Relaxed structures: amorphous SiO2/HfO2 with an oxide layer of 75% Ta and 25% Te

Each slab has the added oxide between SiO2 below and HfO2 above. Learned potentials melted, quenched and relaxed it. DFT then relaxed only its middle, for up to 12 steps.

A slab (Hf24O115Si24Ta6Te2), relaxed in r2SCAN:
171
Lattice="10.5 0 0 0 10.5 0 0 0 30" pbc="T T F"
O 4.412 6.795 5.357
O 7.144 5.593 5.458
O 6.762 8.245 5.496
O 9.366 8.758 5.505
O 7.743 0.365 5.691
O 1.712 7.989 5.687
O 9.973 4.476 5.939
O 1.966 5.513 5.893
Si 6.051 6.814 5.872
Si 2.872 6.86 6.077
Si 7.913 9.271 6.085
O 7.751 3.126 6.236
Si 8.308 4.665 6.262
Si 0.274 8.526 6.325
O 5.55 1.588 6.367
Si 7.18 1.645 6.566
Si 0.908 4.649 6.799
O 0.64 10.018 6.816
O 3.124 0.401 6.917
O 1.903 3.441 7.322
Si 4.538 0.977 7.484
O 5.881 6.712 7.484
O 10.245 7.582 7.525
O 8.402 5.485 7.659
O 3.268 7.054 7.655
O 7.734 9.245 7.734
Si 1.796 0.036 7.787
O 4.245 4.676 7.86
O 7.498 1.3 8.144
O 0.429 5.288 8.231
Si 4.544 6.226 8.242
Si 3.195 3.532 8.334
Si 9.655 6.299 8.31
O 5.365 10.351 8.335
O 4.045 2.17 8.442
O 1.057 1.199 8.682
Si 6.973 10.341 8.693
O 2.264 9.379 8.833
O 2.397 3.346 9.796
O 4.741 6.587 9.792
O 9.317 6.672 9.824
Si 1.798 1.841 10.054
O 7.232 9.911 10.184
Si 2.453 9.685 10.405
O 2.939 0.743 10.487
O 3.502 8.656 10.976
Si 4.322 7.297 11.191
O 1.028 9.625 11.198
O 0.769 1.751 11.344
Si 9.207 6.759 11.441
O 9.161 0.343 11.633
Si 8.017 9.717 11.567
Te 7.36 3.939 11.69
O 8.71 8.285 11.774
Si 0.241 0.308 11.977
O 5.685 4.8 11.954
O 8.103 5.772 12.031
O 6.505 2.218 12.107
O 3.487 6.249 12.053
O 0.175 6.41 12.084
O 5.618 7.799 12.052
O 6.862 10.029 12.708
O 3.474 3.268 12.94
Ta 4.275 4.928 13.27
Si 5.887 8.81 13.272
O 8.113 3.526 13.451
O 0.447 0.079 13.575
Si 0.705 6.044 13.583
O 3.012 1.008 13.865
Hf 7.088 1.713 13.933
Te 1.93 2.637 13.936
O 4.588 9.464 13.945
O 1.933 4.938 13.981
O 1.483 7.313 14.224
O 8.642 0.633 14.422
O 9.926 5.488 14.398
O 6.824 8.11 14.381
O 5.448 4.226 14.557
O 4.23 6.384 14.731
Si 4.097 0.271 14.798
Si 9.996 10.429 14.925
O 5.469 1.151 15.104
O 10.357 2.812 15.121
O 9.474 8.91 15.308
Ta 8.878 4.177 15.351
Ta 2.482 6.583 15.739
O 7.575 2.607 15.755
O 2.344 2.799 15.835
O 7.516 5.406 15.773
Ta 7.685 8.546 15.998
Hf 5.578 5.422 16.219
O 3.433 10.481 16.209
O 0.34 0.419 16.265
O 0.715 6.457 16.596
O 2.795 8.103 16.608
O 7.222 10.168 16.697
O 3.457 5.2 16.845
O 6.261 7.451 16.885
Hf 6.437 1.658 17.125
Hf 0.396 2.555 17.062
O 5.422 3.537 17.066
O 9.455 3.95 17.13
O 8.626 7.42 17.371
Hf 2.058 9.816 17.44
Hf 3.465 3.199 17.553
Si 10.219 7.099 17.668
O 2.044 1.411 18.105
O 4.721 1.474 18.144
O 1.518 3.995 18.247
O 0.291 8.542 18.272
O 5.909 5.658 18.609
O 10.2 5.943 18.817
Ta 6.771 7.402 18.867
O 5.824 8.975 18.885
O 7.171 1.928 19.035
O 10.18 1.964 19.024
O 2.923 9.176 19.053
O 3.699 3.389 19.629
O 2.923 5.93 19.73
Ta 1.186 5.292 19.777
O 8.323 7.663 19.929
Hf 1.727 1.714 20.066
Hf 5.161 1.914 20.102
Hf 4.756 5.237 20.226
O 8.685 10.28 20.172
Hf 8.741 1.617 20.264
Hf 9.992 8.746 20.251
Hf 4.438 9.308 20.279
O 3.455 0.74 20.433
O 5.596 7.153 20.619
O 0.761 0.097 20.717
O 5.899 0.171 20.815
O 0.999 3.633 20.758
O 5.971 3.685 20.792
O 0.74 7.105 20.76
O 4.661 1.896 22.385
O 9.915 1.895 22.361
O 4.66 5.395 22.384
O 9.913 5.394 22.361
O 4.66 8.895 22.385
O 9.913 8.894 22.361
O 1.943 1.888 22.57
O 7.188 1.897 22.569
O 1.942 5.39 22.568
O 7.187 5.395 22.569
O 1.942 8.891 22.571
O 7.185 8.896 22.571
Hf 0.828 0.14 22.849
Hf 0.828 3.639 22.846
Hf 0.827 7.14 22.846
Hf 6.072 0.146 22.866
Hf 6.072 3.645 22.867
Hf 6.072 7.144 22.867
Hf 8.665 1.894 23.949
Hf 8.665 5.393 23.949
Hf 8.664 8.894 23.949
Hf 3.408 1.889 23.968
Hf 3.407 5.389 23.966
Hf 3.408 8.889 23.968
O 4.703 0.143 24.341
O 9.956 0.144 24.317
O 4.703 3.643 24.342
O 9.958 3.641 24.317
O 4.703 7.141 24.341
O 9.957 7.145 24.316
O 2.26 0.139 24.389
O 7.517 0.147 24.384
O 2.26 3.639 24.384
O 7.518 3.646 24.385
O 2.26 7.139 24.384
O 7.518 7.144 24.383

A slab (Hf24O115Si24Ta6Te2), relaxed in r2SCAN:
171
Lattice="10.5 0 0 0 10.5 0 0 0 30" pbc="T T F"
O 4.008 6.889 5.323
O 1.86 5.415 5.449
O 0.987 2.714 5.461
O 1.375 8.033 5.507
O 0.278 0.039 5.653
O 5.607 4.732 5.693
O 6.736 7.254 5.708
Si 2.464 6.873 5.92
O 9.162 8.438 5.861
O 5.872 1.86 6.044
Si 5.41 6.345 6.017
Si 0.933 4.253 6.082
O 9.908 4.815 6.188
Si 0.179 8.973 6.16
Si 1.073 1.298 6.312
O 6.916 9.828 6.306
O 2.594 0.757 6.534
Si 6.163 3.413 6.51
O 7.766 3.491 6.529
Si 7.649 8.38 6.498
Si 6.219 0.589 7.041
Si 8.824 4.387 7.328
O 2.664 7.051 7.54
O 1.383 4.031 7.612
O 5.21 6.527 7.616
O 4.829 0.07 7.737
O 0.527 1.597 7.842
O 0.377 8.959 7.758
Si 3.307 0.58 7.989
O 5.564 3.476 8.011
O 8.032 5.595 8.008
O 7.77 8.082 8.109
O 7.292 1.156 8.153
Si 3.836 6.4 8.466
O 3.392 2.081 8.611
Si 0.557 3.048 8.591
O 9.531 3.603 8.569
O 3.46 4.846 8.589
Si 4.21 3.451 8.875
O 2.446 10.055 8.951
Si 7.951 6.802 9.06
Si 1.105 9.213 9.169
O 9.4 6.593 9.721
Si 7.356 0.797 9.788
O 4.11 7.182 9.832
O 1.272 7.779 9.928
O 1.066 3.21 10.107
O 6.779 6.908 10.178
O 0.247 10.146 10.167
O 8.212 9.989 10.299
O 5.865 0.494 10.407
O 4.721 3.587 10.398
O 8.015 2.08 10.508
Si 0.084 6.995 10.724
Si 5.34 7.208 10.892
Si 9.563 9.701 11.171
O 0.728 5.646 11.372
Si 0.676 3.998 11.5
O 9.823 8.142 11.62
O 5.233 8.671 11.616
Si 5.329 4.285 11.726
Si 8.155 3.018 11.817
O 6.947 4.105 11.78
Si 5.373 10.304 11.809
O 9.625 3.685 11.86
O 5.089 5.908 11.857
O 4.029 0.639 12.296
O 9.64 0.056 12.526
O 1.775 3.408 12.546
O 4.535 3.463 12.868
O 6.507 10.496 12.952
Ta 3.154 2.132 13.194
O 8.009 2.189 13.186
O 1.538 0.987 13.722
Si 7.228 1.025 13.985
O 0.668 8.732 14.099
Ta 0.092 10.465 14.207
O 8.393 0.188 14.808
O 0.273 6.204 14.807
O 3.623 2.157 14.93
O 6.167 1.709 14.955
Te 1.78 7.318 15.099
Te 7.308 6.644 15.739
O 8.485 5.222 15.917
O 4.571 7.653 16.041
O 10.394 0.092 16.127
O 2.089 8.876 16.245
O 8.525 8.067 16.278
O 4.423 0.03 16.364
Ta 4.931 1.842 16.461
Hf 10.425 5.114 16.533
Ta 8.652 9.932 16.733
O 0.683 3.373 16.798
O 1.552 6.403 16.907
O 6.951 0.053 17.116
Ta 3.869 8.897 17.073
O 6.293 3.069 17.202
O 3.616 2.912 17.289
O 6.548 6.337 17.356
Hf 1.887 2.739 18.282
O 2.792 0.747 18.539
O 10.1 5.523 18.49
O 9.055 10.307 18.529
O 5.286 1.34 18.748
O 2.659 8.329 18.69
O 5.07 8.83 18.683
O 0.127 8.292 18.943
O 0.449 1.393 19.009
O 2.115 4.689 19.001
Hf 1.399 6.641 19.028
Ta 6.288 3.15 19.065
O 5.14 4.836 19.103
O 7.517 8.285 19.074
Hf 1.299 10.019 19.19
Hf 6.751 10.223 19.229
O 7.66 4.485 19.431
Hf 6.691 6.411 19.374
O 7.647 1.839 19.547
Hf 3.907 1.142 20.323
Hf 9.401 1.243 20.337
O 2.754 2.781 20.321
Hf 3.645 4.645 20.406
Hf 9.448 4.959 20.36
Hf 3.983 8.341 20.397
Hf 9.13 8.414 20.368
O 2.896 6.574 20.483
O 8.205 6.569 20.703
O 2.717 9.97 20.702
O 5.27 2.967 20.807
O 10.163 3.124 20.813
O 0.245 6.493 20.832
O 5.415 6.834 20.835
O 5.347 10.101 20.836
O 8.055 10.109 20.811
O 0.092 10.052 20.853
O 4.162 1.322 22.508
O 9.413 1.325 22.497
O 4.162 4.821 22.508
O 9.416 4.827 22.494
O 4.158 8.329 22.509
O 9.412 8.336 22.494
O 1.444 1.326 22.7
O 6.69 1.323 22.702
O 1.445 4.824 22.696
O 6.69 4.826 22.694
O 1.442 8.328 22.701
O 6.688 8.326 22.695
Hf 0.33 3.074 22.979
Hf 5.577 3.074 22.988
Hf 0.331 6.575 22.977
Hf 5.576 6.575 22.989
Hf 0.328 10.078 22.982
Hf 5.574 10.075 22.991
Hf 2.914 1.323 24.094
Hf 8.168 1.324 24.084
Hf 2.913 4.821 24.092
Hf 8.166 4.826 24.079
Hf 2.912 8.325 24.095
Hf 8.165 8.326 24.08
O 9.461 3.077 24.45
O 9.463 6.578 24.447
O 1.766 3.075 24.515
O 4.21 3.071 24.464
O 7.021 3.079 24.51
O 1.768 6.572 24.51
O 4.211 6.574 24.464
O 7.022 6.577 24.508
O 1.766 10.076 24.515
O 4.21 10.074 24.47
O 7.02 10.073 24.513
O 9.461 10.078 24.457

A slab (Hf24O115Si24Ta6Te2), relaxed in r2SCAN:
171
Lattice="10.5 0 0 0 10.5 0 0 0 30" pbc="T T F"
O 7.545 0.778 5.283
O 10.329 0.141 5.399
O 1.851 8.677 5.511
O 4.796 1.503 5.627
O 2.401 5.958 5.729
O 2.276 0.732 5.777
O 6.737 3.185 5.795
Si 8.825 0.057 6.012
Si 6.364 1.635 6.04
O 4.416 7.71 6.012
O 8.548 8.969 6.007
Si 1.202 10.078 6.104
O 6.147 5.694 6.207
Si 2.773 7.508 6.165
O 2.776 3.269 6.287
Si 3.366 1.736 6.394
O 0.393 4.509 6.743
Si 2.027 4.667 6.697
Si 6.69 4.343 6.908
O 9.346 6.672 6.948
Si 5.548 6.995 6.969
Si 8.456 7.984 7.272
O 8.913 0.657 7.544
O 8.212 4.478 7.45
O 6.854 7.806 7.481
O 6.475 1.238 7.622
Si 9.656 5.201 7.559
O 0.888 9.844 7.695
O 2.497 7.604 7.764
O 3.584 1.217 7.91
O 5.593 3.934 8.05
O 2.55 5.073 8.185
O 4.798 6.534 8.329
Si 7.773 1.135 8.606
O 9.142 8.653 8.577
Si 3.217 6.475 8.675
Si 0.05 9.358 8.997
O 10.115 5.268 9.106
O 8.29 2.502 9.277
Si 3.711 1.337 9.482
Si 5.346 3.714 9.641
O 7.268 0.158 9.772
O 5.088 2.121 9.89
O 0.828 8.222 9.913
O 2.456 2.244 9.982
O 10.244 0.003 10.182
O 3.988 4.387 10.2
O 3.185 6.826 10.231
O 3.759 10.392 10.188
O 6.661 4.178 10.472
Si 7.934 3.188 10.709
Si 10.34 4.991 10.671
Si 2.702 3.591 10.854
O 1.349 4.457 10.918
O 9.228 3.968 11.242
Si 7.156 0.446 11.368
O 10.111 6.394 11.427
Si 0.579 7.686 11.447
O 7.493 2.004 11.706
Si 4.217 10.121 11.73
Si 3.374 7.16 11.791
Si 9.889 10.285 11.794
O 5.75 0.024 11.967
O 4.125 8.555 12.022
O 8.306 10.052 12.014
O 3.193 3.163 12.31
O 1.867 7.241 12.311
O 0.002 8.898 12.307
O 4.19 6.043 12.648
O 3.292 0.528 12.687
O 10.344 0.939 12.855
Si 3.462 1.99 13.379
O 4.988 2.145 13.948
Te 4.772 5.717 14.443
O 2.382 2.161 14.555
O 9.038 2.724 14.635
Ta 10.127 0.986 14.768
O 3.402 4.532 14.847
O 8.5 0.063 14.973
O 0.835 10.136 15.184
O 4.35 7.302 15.296
O 4.801 10.44 15.56
Ta 5.479 1.655 15.748
O 6.641 3.352 15.811
Te 8.436 3.916 15.935
O 0.565 2.523 16.124
Ta 2.433 3.282 16.21
O 9.481 8.504 16.512
O 6.499 8.688 16.605
O 4.106 2.449 16.715
Ta 8.083 9.64 16.715
Hf 4.377 8.856 16.805
O 9.831 0.454 17.039
O 6.756 0.952 17.059
O 2.392 4.887 17.117
O 2.515 7.799 17.111
Hf 0.982 9.269 17.051
O 9.9 5.81 17.247
O 2.79 10.279 17.274
O 8.911 2.91 17.474
Ta 0.035 1.898 17.999
O 1.925 2.43 18.053
Hf 2.868 6.346 18.497
O 4.8 7.464 18.473
O 0.356 8.061 18.62
O 7.996 9.943 18.726
O 4.707 9.982 18.779
O 0.951 0.171 18.93
O 4.539 5.028 18.944
O 7.997 4.994 18.94
Ta 9.739 6.339 18.911
O 8.006 7.399 18.946
Hf 6.423 0.744 19.112
Hf 3.029 0.878 19.066
O 4.797 2.015 19.335
O 1.094 5.542 19.268
Hf 6.313 6.203 19.296
O 10.154 2.712 19.72
O 7.419 2.042 20.107
O 2.717 7.757 20.103
Hf 4.39 3.671 20.445
Hf 8.227 3.721 20.443
Hf 4.501 8.711 20.398
Hf 0.849 9.001 20.402
O 2.623 2.513 20.455
Hf 1.164 3.942 20.506
Hf 8.158 8.805 20.473
O 6.179 7.524 20.749
O 9.828 7.637 20.758
O 2.894 10.214 20.802
O 6.308 4.716 20.859
O 9.821 4.942 20.939
O 6.312 10.107 20.865
O 2.894 4.981 20.979
O 9.733 10.152 20.951
O 1.059 3.766 22.571
O 4.56 3.766 22.569
O 8.063 3.768 22.567
O 1.052 9.018 22.564
O 4.561 9.016 22.564
O 8.072 9.018 22.564
O 1.06 1.045 22.758
O 4.561 1.041 22.76
O 8.062 1.044 22.755
O 1.058 6.292 22.76
O 4.559 6.291 22.761
O 8.06 6.294 22.756
Hf 2.808 10.43 23.047
Hf 6.313 10.429 23.045
Hf 9.811 10.425 23.049
Hf 2.807 5.177 23.054
Hf 6.31 5.178 23.051
Hf 9.808 5.175 23.051
Hf 8.062 2.511 24.149
Hf 1.057 7.764 24.148
Hf 4.56 7.763 24.147
Hf 8.062 7.763 24.147
Hf 1.059 2.511 24.153
Hf 4.561 2.513 24.15
O 2.81 3.806 24.526
O 6.312 3.805 24.522
O 9.806 3.803 24.525
O 2.806 9.057 24.515
O 6.313 9.056 24.515
O 9.811 9.055 24.527
O 2.81 1.365 24.575
O 6.311 1.364 24.573
O 9.81 1.36 24.576
O 2.808 6.617 24.576
O 6.31 6.616 24.574
O 9.807 6.612 24.576

A slab (Hf24O115Si24Ta6Te2), relaxed in r2SCAN:
171
Lattice="10.5 0 0 0 10.5 0 0 0 30" pbc="T T F"
O 6.318 6.711 5.347
O 3.939 5.173 5.37
O 8.316 8.392 5.526
O 1.421 1.264 5.601
O 9.181 1.003 5.668
O 1.202 4.577 5.666
O 3.978 0.631 5.802
O 5.67 9.144 5.834
O 0.269 9.429 5.802
O 8.992 4.563 5.864
O 10.44 6.802 5.873
O 6.534 1.057 6.026
Si 5.37 5.598 6.039
Si 6.825 8.054 6.109
Si 0.126 0.5 6.185
O 6.305 4.277 6.196
Si 9.786 8.22 6.232
Si 2.709 4.539 6.258
Si 10.389 5.257 6.346
Si 5.329 0.082 6.476
Si 2.78 1.459 6.47
O 3.137 3.019 6.555
Si 7.97 1.132 6.749
Si 7.769 4.099 6.854
O 8.038 2.604 7.384
O 4.993 6.322 7.44
O 2.613 5.385 7.642
O 7.034 8.044 7.738
O 0.086 0.824 7.797
O 9.595 8.329 7.848
O 8.042 10.459 7.861
O 2.591 0.856 7.971
O 10.423 5.112 7.981
O 5.168 0.045 8.1
O 7.86 4.992 8.203
Si 8.206 8.943 8.426
Si 3.793 6.082 8.483
Si 1.27 0.757 8.898
Si 9.235 4.966 9.073
O 3.082 7.434 9.118
O 1.615 9.757 9.511
Si 5.029 0.269 9.712
O 4.343 5.208 9.694
O 0.904 1.816 10.008
O 9.206 3.587 9.963
O 8.315 8.785 10.009
Si 2.812 8.747 10.052
O 9.204 6.142 10.185
O 4.265 9.45 10.178
O 6.51 0.404 10.37
O 4.188 1.52 10.377
O 6.699 5.672 10.829
Si 5.156 5.23 11.085
Si 8.149 6.013 11.433
Si 8.943 3.262 11.529
O 5.077 3.683 11.539
Si 8.887 8.774 11.523
Si 1.139 1.922 11.606
O 2.403 8.502 11.599
Si 3.984 2.507 11.661
O 2.41 2.917 11.729
Si 7.19 0.663 11.818
O 7.761 2.197 11.847
O 10.425 8.712 11.834
O 8.464 10.213 12.085
O 1.362 0.456 12.215
O 10.307 2.673 12.192
O 4.549 6.261 12.164
O 8.222 7.432 12.233
O 8.607 4.684 12.286
Si 1.3 9.325 12.467
O 6.18 0.249 12.987
O 4.203 1.913 13.155
O 4.735 8.432 13.735
O 1.447 9.128 14.033
O 4.415 4.54 14.093
Ta 4.427 6.518 14.051
O 2.627 6.793 14.291
Ta 5.552 9.879 14.598
O 6.402 6.447 14.717
Ta 4.531 2.79 14.828
O 10.142 1.348 14.988
Te 9.132 3.039 14.976
O 7.127 9.151 15.129
O 0.211 3.941 15.26
O 5.354 1.14 15.397
O 10.242 7.418 15.351
Hf 8.384 7.6 15.633
Hf 1.586 7.881 15.615
O 6.194 3.578 15.673
O 3.002 2.862 15.849
O 8.402 5.361 15.999
O 4.106 9.425 16.078
O 4.341 6.353 16.233
Te 6.438 5.336 16.323
O 1.871 5.746 16.588
O 1.439 9.96 16.61
Ta 10.444 0.525 16.699
O 9.17 9.588 16.732
O 8.778 2.529 16.773
Hf 1.494 3.747 16.83
O 7.966 7.493 17.533
O 2.276 7.892 17.657
O 0.942 1.933 17.772
Ta 3.523 9.48 17.84
Ta 3.351 6.108 17.871
O 4.413 0.54 18.376
O 2.572 4.302 18.431
O 10.356 4.427 18.417
O 4.903 4.948 18.369
O 10.322 7.798 18.516
O 4.545 7.945 18.501
O 9.552 0.705 18.616
Hf 8.862 2.818 18.79
Hf 9.07 6.171 18.817
Hf 8.773 9.23 18.781
O 7.771 4.635 19.114
O 6.955 9.835 19.273
O 7.063 2.254 19.375
O 2.06 9.85 19.401
O 2.317 6.345 19.788
Hf 5.657 0.884 19.905
Hf 0.907 1.052 19.943
Hf 5.897 4.286 19.923
O 7.925 7.481 19.91
Hf 1.16 8.026 19.935
Hf 1.263 4.445 20.024
Hf 5.973 8.001 20.045
O 2.002 2.585 20.282
O 9.986 2.647 20.445
O 4.825 2.679 20.509
O 10.265 6.091 20.474
O 5.257 6.153 20.549
O 10.134 9.567 20.452
O 4.828 9.603 20.594
O 0.848 0.897 22.125
O 6.098 0.897 22.128
O 0.848 4.406 22.123
O 6.099 4.402 22.127
O 0.85 7.904 22.124
O 6.099 7.903 22.127
O 3.571 0.907 22.321
O 8.82 0.908 22.321
O 3.571 4.406 22.322
O 8.82 4.407 22.319
O 3.571 7.905 22.32
O 8.822 7.905 22.32
Hf 4.685 2.657 22.614
Hf 9.934 2.658 22.61
Hf 4.686 6.157 22.611
Hf 9.937 6.156 22.608
Hf 4.687 9.656 22.61
Hf 9.937 9.656 22.608
Hf 2.1 0.903 23.71
Hf 7.351 0.904 23.712
Hf 2.1 4.405 23.709
Hf 7.351 4.405 23.712
Hf 2.1 7.905 23.709
Hf 7.352 7.904 23.711
O 0.808 2.657 24.079
O 3.248 2.655 24.137
O 6.058 2.655 24.085
O 8.499 2.657 24.137
O 0.807 6.157 24.081
O 3.248 6.155 24.135
O 6.058 6.159 24.083
O 8.5 6.154 24.136
O 0.807 9.656 24.081
O 3.248 9.655 24.134
O 6.058 9.657 24.083
O 8.499 9.655 24.134

A slab (Hf24O115Si24Ta6Te2), relaxed in r2SCAN:
171
Lattice="10.5 0 0 0 10.5 0 0 0 30" pbc="T T F"
O 1.486 5.811 5.191
O 2.027 2.975 5.447
O 1.448 0.438 5.484
O 0.643 8.482 5.547
O 9.312 0.175 5.865
O 3.98 1.221 5.862
O 10.128 4.132 5.944
Si 1.259 4.335 5.904
O 6.756 0.891 6.028
Si 1.515 7.2 6.1
O 5.111 9.277 6.108
Si 0.287 9.986 6.107
Si 2.407 1.551 6.18
O 3.102 7.544 6.314
Si 5.26 0.381 6.433
Si 8.188 0.898 6.84
Si 4.492 8.036 6.992
O 7.865 5.227 7.12
O 8.543 2.497 7.166
Si 9.067 4.085 7.199
O 5.612 6.841 7.187
O 1.867 4.511 7.407
O 0.76 6.857 7.506
O 0.387 9.993 7.73
O 2.063 1.444 7.811
O 5.217 0.581 8.033
Si 6.961 6.324 7.986
O 8.077 10.421 8.185
Si 0.943 5.465 8.327
O 10.018 4.666 8.45
O 7.754 7.709 8.419
O 4.125 8.691 8.448
Si 0.948 0.635 8.731
Si 7.733 9.177 9.147
Si 4.861 9.972 9.142
O 6.671 5.41 9.255
O 10.156 1.38 9.371
O 6.254 9.385 9.739
O 1.625 5.401 9.793
O 1.671 0.039 10.005
O 4.252 5.722 10.044
O 8.752 9.659 10.364
Si 9.186 0.749 10.516
Si 5.666 5.17 10.49
O 4.102 10.396 10.534
O 7.974 1.818 10.618
O 0.944 7.795 10.683
O 5.907 3.563 10.899
Si 2.679 0.335 11.207
Te 2.565 6.274 11.185
O 9.043 6.523 11.306
O 2.857 1.919 11.563
Si 7.231 2.892 11.568
O 6.396 5.985 11.722
Si 10.489 7.146 11.769
O 10.009 0.716 11.949
O 3.264 4.572 12.032
O 8.192 4.104 12.085
Si 7.933 5.718 12.188
O 0.962 5.997 12.427
O 1.97 10.143 12.526
Si 3.196 3.104 12.591
O 6.859 1.98 12.879
O 10.022 8.305 12.936
Ta 0.143 10.2 13.367
O 4.45 2.681 13.55
O 2.034 3.14 13.748
O 8.05 6.358 13.669
O 6.188 8.867 14.025
Si 5.859 2.186 14.101
Hf 8.142 8.281 14.137
O 8.951 10.122 14.211
O 0.622 1.096 14.713
O 3.597 9.873 14.806
Si 5.224 9.755 14.927
O 5.72 0.81 14.995
O 6.47 3.34 15.103
Ta 1.254 2.732 15.328
O 0.978 8.946 15.299
O 0.59 4.513 15.584
O 3.218 7.555 15.709
Si 2.537 9.049 15.731
O 8.658 8.009 16.018
O 5.932 5.944 16.303
O 5.387 9.007 16.472
O 2.627 2.565 16.639
O 8.544 5.084 16.647
Ta 6.814 4.162 16.732
Ta 4.542 6.941 16.894
O 10.416 2.647 16.996
Hf 10.199 8.528 16.972
O 9.793 10.48 17.117
Ta 10.29 4.875 17.264
O 2.463 9.588 17.282
O 3.39 5.525 17.444
O 7.67 2.719 17.495
O 5.039 3.478 17.479
O 0.427 6.616 17.491
Te 6.42 10.302 17.769
Si 10.264 1.293 17.856
Ta 3.381 3.343 18.223
O 7.274 8.847 18.525
O 1.154 1.066 18.723
O 1.597 4.422 18.757
O 4.618 7.298 18.76
O 4.855 10.021 18.92
O 9.503 4.346 19.039
O 6.78 4.732 19.006
O 9.895 8.473 19.142
O 9.334 1.55 19.172
Hf 2.664 10.276 19.173
O 6.792 1.141 19.288
O 3.722 1.79 19.376
Hf 2.757 6.187 19.371
Hf 7.799 2.998 19.499
O 2.374 8.236 19.635
O 3.958 4.515 19.813
Hf 8.037 8.467 20.384
Hf 0.204 4.443 20.642
Hf 5.669 5.097 20.641
Hf 4.926 8.355 20.59
Hf 5.374 1.037 20.658
Hf 0.075 1.209 20.743
O 1.212 6.229 20.706
O 6.503 7.038 20.711
Hf 0.509 8.19 20.753
O 1.294 10.131 20.805
O 6.137 3.042 20.886
O 1.222 2.833 20.97
O 6.425 9.718 20.999
O 3.851 10.122 21.139
O 9.074 3.085 21.201
O 3.956 6.587 21.163
O 9.186 6.941 21.165
O 9.176 9.985 21.206
O 5.071 1.33 22.805
O 10.318 1.34 22.793
O 5.075 4.833 22.803
O 10.32 4.837 22.797
O 5.075 8.325 22.808
O 10.323 8.334 22.798
O 2.545 1.325 22.989
O 7.791 1.34 22.997
O 2.545 4.825 22.991
O 7.793 4.842 23.002
O 2.549 8.324 22.996
O 7.793 8.337 23
Hf 3.661 3.077 23.283
Hf 8.906 3.09 23.282
Hf 3.663 6.573 23.286
Hf 8.909 6.589 23.286
Hf 3.661 10.076 23.288
Hf 8.906 10.089 23.28
Hf 1.071 1.328 24.377
Hf 6.323 1.335 24.391
Hf 1.072 4.825 24.381
Hf 6.322 4.835 24.393
Hf 1.073 8.326 24.382
Hf 6.324 8.332 24.395
O 2.22 3.074 24.804
O 5.028 3.085 24.76
O 7.471 3.086 24.813
O 10.279 3.085 24.753
O 2.218 6.572 24.805
O 5.025 6.577 24.768
O 7.471 6.589 24.819
O 10.277 6.583 24.759
O 2.216 10.075 24.805
O 5.025 10.082 24.767
O 7.468 10.086 24.81
O 10.275 10.089 24.751
